Relaxed structures: Fd-3m Si(110) on P63mc AlN(11-20)

4 cells of Si(110) on 3 of AlN(11-20), with [001] along [1-100]; the film is strained by −1.1% and −2.9% in the plane and +1.1% along its normal. The learned potential PET-MAD placed the film on the substrate, for up to three pairs of terminations. DFT then relaxed up to 6 Å on each side of the interface, with the rest of the substrate held and the rest of the film rigid, and the same atoms of each slab alone.

The interface (Al72H8N72Si96), relaxed in r2SCAN+rVV10:
248
Lattice="0 5.3721 0 -14.9154 0 0 0 0 56" pbc="T T F"
N -11.808 0.896 7.369
N -6.837 0.896 7.369
N -1.865 0.896 7.369
N -14.293 4.478 7.37
N -9.321 4.478 7.37
N -4.349 4.478 7.37
Al -10.046 0.734 7.54
Al -5.074 0.734 7.54
Al -0.102 0.734 7.54
Al -12.53 4.64 7.537
Al -7.559 4.64 7.537
Al -2.587 4.64 7.537
N -14.324 1.79 8.889
Al -12.428 1.804 8.852
N -9.353 1.79 8.889
Al -7.456 1.804 8.852
N -4.381 1.79 8.889
Al -2.484 1.804 8.852
N -11.838 3.582 8.887
Al -9.943 3.568 8.851
N -6.867 3.582 8.887
Al -4.971 3.568 8.851
N -1.895 3.582 8.887
Al 0.001 3.568 8.851
N -11.853 0.905 10.445
N -6.881 0.905 10.445
N -1.909 0.905 10.445
N -14.338 4.468 10.444
N -9.366 4.468 10.444
N -4.395 4.468 10.444
Al -9.953 0.891 10.464
Al -4.981 0.891 10.464
Al -0.009 0.891 10.464
Al -12.438 4.482 10.463
Al -7.466 4.482 10.463
Al -2.494 4.482 10.463
N -14.333 1.79 11.997
Al -12.438 1.794 11.999
N -9.361 1.79 11.997
Al -7.466 1.794 11.999
N -4.39 1.79 11.997
Al -2.494 1.794 11.999
N -11.848 3.582 11.996
Al -9.952 3.579 11.999
N -6.876 3.582 11.996
Al -4.98 3.579 11.999
N -1.904 3.582 11.996
Al -0.009 3.579 11.999
N -11.849 0.895 13.546
Al -9.952 0.895 13.546
N -6.878 0.895 13.546
Al -4.98 0.895 13.546
N -1.906 0.895 13.546
Al -0.008 0.895 13.546
N -14.335 4.477 13.546
Al -12.438 4.477 13.546
N -9.364 4.477 13.546
Al -7.466 4.477 13.546
N -4.392 4.477 13.546
Al -2.494 4.477 13.546
N -14.335 1.791 15.096
Al -12.438 1.791 15.096
N -9.364 1.791 15.096
Al -7.466 1.791 15.096
N -4.392 1.791 15.096
Al -2.494 1.791 15.096
N -11.849 3.581 15.096
Al -9.952 3.581 15.096
N -6.878 3.581 15.096
Al -4.98 3.581 15.096
N -1.906 3.581 15.096
Al -0.008 3.581 15.096
N -11.849 0.895 16.647
Al -9.952 0.895 16.647
N -6.878 0.895 16.647
Al -4.98 0.895 16.647
N -1.906 0.895 16.647
Al -0.008 0.895 16.647
N -14.335 4.477 16.647
Al -12.438 4.477 16.647
N -9.364 4.477 16.647
Al -7.466 4.477 16.647
N -4.392 4.477 16.647
Al -2.494 4.477 16.647
N -14.335 1.791 18.198
Al -12.438 1.791 18.198
N -9.364 1.791 18.198
Al -7.466 1.791 18.198
N -4.392 1.791 18.198
Al -2.494 1.791 18.198
N -11.849 3.581 18.198
Al -9.952 3.581 18.198
N -6.878 3.581 18.198
Al -4.98 3.581 18.198
N -1.906 3.581 18.198
Al -0.008 3.581 18.198
N -6.881 0.899 19.749
Al -4.978 0.89 19.74
N -1.91 0.892 19.737
Al -0.007 0.893 19.732
N -14.331 4.479 19.741
Al -7.469 4.482 19.742
N -4.388 4.476 19.739
Al -2.485 4.477 19.749
N -11.842 0.907 19.773
Al -9.957 0.896 19.764
Al -12.439 4.481 19.778
N -9.367 4.47 19.766
N -14.336 1.803 21.231
Al -12.452 1.799 21.343
N -9.355 1.774 21.347
Al -7.459 1.808 21.294
N -4.391 1.788 21.286
Al -2.492 1.794 21.283
Al -14.906 3.591 21.311
Al -9.959 3.567 21.311
N -6.873 3.593 21.291
Al -4.98 3.567 21.269
N -1.904 3.58 21.304
N -11.848 3.606 21.379
N -6.848 0.94 22.836
Al -4.955 0.873 22.823
N -1.96 0.883 22.819
Al -0.045 0.947 22.811
Al -7.4 4.527 22.827
N -4.422 4.452 22.808
Al -2.53 4.476 22.836
N -14.35 4.556 22.829
Al -9.926 0.845 22.897
N -11.793 0.929 22.921
N -9.289 4.433 22.876
Al -12.464 4.532 22.957
N -14.346 1.993 24.107
Al -9.824 3.437 24.337
N -4.434 1.694 24.448
Al -2.467 1.73 24.424
Al -7.283 1.84 24.443
Al -12.585 1.891 24.398
Al -4.879 3.59 24.421
N -2.069 3.571 24.432
Al -0.116 3.611 24.359
N -6.818 3.672 24.409
N -9.198 1.674 24.525
N -11.666 3.608 24.528
Si -5.466 1.005 25.841
Si -9.202 0.441 25.912
Si -3.043 4.267 25.897
Si -7.065 4.61 25.931
Si -11.284 4.441 26.122
Si -1.6 0.648 26.365
Si -14.607 4.721 26.401
Si -12.777 0.717 26.452
Si -7.157 3.206 27.918
Si -9.02 1.74 27.968
Si -5.256 1.87 28.009
Si -3.393 3.24 28.033
Si -10.829 3.192 28.069
Si -14.641 3.266 28.201
Si -1.585 1.875 28.28
Si -12.742 1.951 28.342
Si -8.98 0.542 30.008
Si -5.316 0.543 29.984
Si -10.827 4.534 30.017
Si -7.163 4.481 29.964
Si -3.46 4.532 30.005
Si -12.723 0.494 30.118
Si -1.583 0.505 30.12
Si -14.621 4.552 30.107
Si -12.745 1.846 31.983
Si -9.016 1.846 31.983
Si -5.287 1.846 31.983
Si -1.558 1.846 31.983
Si -14.609 3.221 31.983
Si -10.881 3.221 31.983
Si -7.152 3.221 31.983
Si -3.423 3.221 31.983
Si -12.745 0.535 33.925
Si -9.016 0.535 33.925
Si -5.287 0.535 33.925
Si -1.558 0.535 33.925
Si -14.609 4.532 33.924
Si -10.88 4.532 33.924
Si -7.151 4.532 33.924
Si -3.423 4.532 33.924
Si -12.745 1.846 35.866
Si -9.016 1.846 35.866
Si -5.287 1.846 35.866
Si -1.558 1.846 35.866
Si -14.609 3.221 35.866
Si -10.881 3.221 35.866
Si -7.152 3.221 35.866
Si -3.423 3.221 35.866
Si -12.745 0.535 37.808
Si -9.016 0.535 37.808
Si -5.287 0.535 37.808
Si -1.558 0.535 37.808
Si -14.609 4.532 37.808
Si -10.88 4.532 37.808
Si -7.151 4.532 37.808
Si -3.423 4.532 37.808
Si -12.745 1.846 39.75
Si -9.016 1.846 39.75
Si -5.287 1.846 39.75
Si -1.558 1.846 39.75
Si -14.609 3.221 39.75
Si -10.881 3.221 39.75
Si -7.152 3.221 39.75
Si -3.423 3.221 39.75
Si -12.745 0.535 41.691
Si -9.016 0.535 41.691
Si -5.287 0.535 41.691
Si -1.558 0.535 41.691
Si -14.609 4.532 41.691
Si -10.88 4.532 41.691
Si -7.151 4.532 41.691
Si -3.423 4.532 41.691
Si -12.742 1.852 43.626
Si -9.013 1.852 43.626
Si -5.284 1.852 43.626
Si -1.555 1.852 43.626
Si -14.606 3.22 43.625
Si -10.877 3.22 43.625
Si -7.148 3.22 43.625
Si -3.419 3.22 43.625
Si -12.737 0.54 45.561
Si -9.009 0.54 45.561
Si -5.28 0.54 45.561
Si -1.551 0.54 45.561
Si -14.603 4.535 45.56
Si -10.874 4.535 45.56
Si -7.145 4.535 45.56
Si -3.416 4.535 45.56
Si -12.738 1.858 47.492
Si -9.01 1.858 47.492
Si -5.281 1.858 47.492
Si -1.552 1.858 47.492
Si -14.602 3.22 47.492
Si -10.873 3.22 47.492
Si -7.145 3.22 47.492
Si -3.416 3.22 47.492
H -12.734 0.961 48.687
H -9.005 0.961 48.687
H -5.276 0.961 48.687
H -1.548 0.961 48.687
H -14.603 4.117 48.687
H -10.874 4.117 48.687
H -7.145 4.117 48.687
H -3.416 4.117 48.687

The strained slab of Fd-3m Si(110) alone (H8Si96), relaxed in r2SCAN+rVV10:
104
Lattice="0 5.3721 0 -14.9154 0 0 0 0 35.84" pbc="T T F"
Si -12.674 0.801 6.515
Si -8.945 0.801 6.516
Si -5.216 0.801 6.515
Si -1.487 0.801 6.515
Si -14.539 5.03 7.278
Si -10.81 5.03 7.278
Si -7.08 5.03 7.278
Si -3.351 5.03 7.277
Si -12.672 1.856 8.659
Si -8.943 1.856 8.66
Si -5.214 1.856 8.659
Si -1.486 1.856 8.659
Si -14.537 3.243 8.746
Si -10.808 3.243 8.746
Si -7.079 3.243 8.746
Si -3.35 3.243 8.746
Si -12.672 0.591 10.654
Si -8.943 0.59 10.655
Si -5.214 0.591 10.654
Si -1.486 0.591 10.654
Si -14.537 4.576 10.689
Si -10.808 4.576 10.69
Si -7.079 4.576 10.69
Si -3.35 4.576 10.689
Si -12.672 1.881 12.622
Si -8.943 1.881 12.622
Si -5.214 1.881 12.622
Si -1.485 1.881 12.622
Si -14.537 3.256 12.622
Si -10.808 3.256 12.622
Si -7.079 3.256 12.622
Si -3.35 3.256 12.622
Si -12.672 0.57 14.564
Si -8.943 0.57 14.564
Si -5.215 0.57 14.564
Si -1.486 0.57 14.564
Si -14.536 4.567 14.564
Si -10.808 4.567 14.564
Si -7.079 4.567 14.564
Si -3.35 4.567 14.564
Si -12.672 1.881 16.506
Si -8.943 1.881 16.506
Si -5.214 1.881 16.506
Si -1.485 1.881 16.506
Si -14.537 3.256 16.506
Si -10.808 3.256 16.506
Si -7.079 3.256 16.506
Si -3.35 3.256 16.506
Si -12.672 0.57 18.447
Si -8.943 0.57 18.447
Si -5.215 0.57 18.447
Si -1.486 0.57 18.447
Si -14.536 4.567 18.447
Si -10.808 4.567 18.447
Si -7.079 4.567 18.447
Si -3.35 4.567 18.447
Si -12.672 1.881 20.389
Si -8.943 1.881 20.389
Si -5.214 1.881 20.389
Si -1.485 1.881 20.389
Si -14.537 3.256 20.389
Si -10.808 3.256 20.389
Si -7.079 3.256 20.389
Si -3.35 3.256 20.389
Si -12.672 0.57 22.331
Si -8.943 0.57 22.331
Si -5.215 0.57 22.331
Si -1.486 0.57 22.331
Si -14.536 4.567 22.331
Si -10.808 4.567 22.331
Si -7.079 4.567 22.331
Si -3.35 4.567 22.331
Si -12.669 1.887 24.265
Si -8.94 1.887 24.265
Si -5.211 1.887 24.265
Si -1.483 1.887 24.265
Si -14.533 3.255 24.265
Si -10.804 3.255 24.265
Si -7.076 3.255 24.265
Si -3.347 3.255 24.265
Si -12.665 0.575 26.2
Si -8.936 0.575 26.2
Si -5.207 0.575 26.2
Si -1.478 0.575 26.2
Si -14.53 4.57 26.199
Si -10.801 4.57 26.199
Si -7.072 4.57 26.199
Si -3.344 4.57 26.199
Si -12.666 1.893 28.132
Si -8.937 1.893 28.132
Si -5.208 1.893 28.132
Si -1.479 1.893 28.132
Si -14.53 3.256 28.131
Si -10.801 3.256 28.131
Si -7.072 3.256 28.131
Si -3.343 3.256 28.131
H -12.661 0.996 29.326
H -8.932 0.996 29.326
H -5.204 0.996 29.326
H -1.475 0.996 29.326
H -14.53 4.152 29.327
H -10.801 4.152 29.327
H -7.072 4.152 29.327
H -3.343 4.152 29.327
